Relaxed structures from a DFT study of gaseous SO; name: sulfur monoxide

They can include metastable forms and fragments. An ion may have rearranged or come apart. Learned potentials proposed many of the starting structures.

The neutral form of SO (1 O and 1 S atoms, triplet), relaxed in ωB97X-D3(BJ):
2
pbc="F F F"
S 0.025 -0.396 -0.624
O -0.025 0.396 0.624

The cation of SO (1 O and 1 S atoms, charge +1, doublet), relaxed in ωB97X-D3(BJ):
2
pbc="F F F"
S 0.07 -0.368 -0.599
O -0.07 0.368 0.599

The anion of SO (1 O and 1 S atoms, charge -1, doublet), relaxed in ωB97X-D3(BJ):
2
pbc="F F F"
S 0.077 -0.408 -0.664
O -0.077 0.408 0.664
